Relaxed structures: HfSe2 on Mo0.75W0.25S2

In the stack, the two sheets are strained by up to about 3% to share a cell.

The stack (Hf19Mo21S56Se38W7), relaxed in r2SCAN+rVV10:
141
Lattice="16.5796 0 0 8.2898 14.3584 0 0 0 23.6667" pbc="T T F"
S 3.554 0.685 6.988
S 11.843 0.682 6.988
S 8.882 1.709 6.985
S 17.17 1.712 6.986
S 5.92 2.734 6.986
S 14.212 2.736 6.988
S 2.96 3.76 6.987
S 11.25 3.761 6.987
S 8.291 4.787 6.984
S 16.58 4.785 6.987
S 5.328 5.813 6.987
S 13.619 5.812 6.987
S 10.658 6.837 6.988
S 18.951 6.837 6.987
S 7.698 7.863 6.987
S 15.987 7.863 6.985
S 13.027 8.888 6.987
S 21.316 8.888 6.988
S 10.066 9.915 6.988
S 18.356 9.916 6.985
S 7.107 10.939 6.986
S 15.394 10.938 6.986
S 12.435 11.965 6.986
S 20.723 11.966 6.987
S 9.475 12.99 6.985
S 17.766 12.992 6.988
S 14.803 14.017 6.988
S 23.092 14.015 6.985
Mo 8.292 0.005 8.559
Mo 16.574 0 8.554
W 5.329 1.025 8.559
Mo 13.622 1.021 8.559
Mo 2.369 2.056 8.559
Mo 10.655 2.051 8.557
Mo 7.701 3.072 8.554
W 15.987 3.078 8.559
Mo 4.732 4.1 8.559
Mo 13.029 4.107 8.559
W 10.066 5.129 8.556
Mo 18.36 5.125 8.56
Mo 7.106 6.158 8.557
Mo 15.391 6.152 8.557
W 4.146 7.179 8.56
Mo 12.437 7.175 8.56
Mo 9.469 8.205 8.56
Mo 17.766 8.21 8.554
Mo 6.516 9.227 8.56
W 14.803 9.229 8.556
Mo 11.845 10.26 8.56
Mo 20.127 10.255 8.559
W 8.883 11.282 8.556
Mo 17.173 11.279 8.557
Mo 14.206 12.306 8.56
Mo 22.502 12.31 8.557
Mo 11.254 13.33 8.558
W 19.54 13.332 8.56
S 3.551 0.686 10.131
S 11.843 0.682 10.134
S 8.886 1.712 10.126
S 17.167 1.709 10.127
S 5.924 2.731 10.127
S 14.212 2.733 10.133
S 2.961 3.761 10.137
S 11.248 3.766 10.128
S 8.289 4.785 10.118
S 16.582 4.786 10.132
S 5.328 5.809 10.131
S 13.621 5.811 10.134
S 10.654 6.837 10.133
S 18.95 6.842 10.129
S 7.696 7.862 10.133
S 15.989 7.863 10.119
S 13.03 8.885 10.132
S 21.316 8.888 10.134
S 10.068 9.918 10.134
S 18.352 9.916 10.125
S 7.111 10.94 10.127
S 15.393 10.935 10.126
S 12.434 11.966 10.134
S 20.723 11.965 10.134
S 9.473 12.993 10.12
S 17.764 12.992 10.134
S 14.804 14.018 10.133
S 23.094 14.012 10.124
Se 14.708 0.426 13.576
Se 8.16 1.175 13.574
Se 1.623 1.934 13.572
Se 11.654 2.686 13.572
Se 5.106 3.447 13.572
Se 15.144 4.201 13.57
Se 8.602 4.957 13.579
Se 18.633 5.709 13.57
Se 12.091 6.467 13.57
Se 5.546 7.225 13.57
Se 15.577 7.98 13.579
Se 9.036 8.734 13.569
Se 19.075 9.488 13.575
Se 12.526 10.247 13.569
Se 22.558 11.002 13.572
Se 16.02 11.76 13.573
Se 9.472 12.51 13.579
Se 19.508 13.269 13.568
Se 12.964 14.023 13.57
Hf 0.31 0.17 15.108
Hf 10.346 0.926 15.108
Hf 3.801 1.681 15.109
Hf 13.835 2.437 15.11
Hf 7.291 3.192 15.108
Hf 17.326 3.948 15.108
Hf 10.782 4.705 15.109
Hf 4.236 5.46 15.108
Hf 14.272 6.215 15.109
Hf 7.727 6.972 15.109
Hf 17.763 7.727 15.108
Hf 11.218 8.483 15.108
Hf 21.253 9.239 15.11
Hf 14.707 9.994 15.109
Hf 8.164 10.749 15.109
Hf 18.198 11.506 15.108
Hf 11.654 12.261 15.109
Hf 21.689 13.016 15.108
Hf 15.145 13.773 15.11
Se 12.526 0.674 16.646
Se 5.982 1.429 16.647
Se 16.018 2.185 16.646
Se 9.473 2.94 16.645
Se 2.928 3.697 16.646
Se 12.963 4.453 16.646
Se 6.418 5.208 16.646
Se 16.454 5.963 16.646
Se 9.909 6.721 16.646
Se 19.943 7.474 16.646
Se 13.398 8.231 16.646
Se 6.855 8.986 16.646
Se 16.89 9.743 16.645
Se 10.346 10.497 16.646
Se 20.38 11.255 16.646
Se 13.835 12.009 16.646
Se 23.871 12.765 16.646
Se 17.327 13.52 16.646
Se 10.781 14.277 16.646
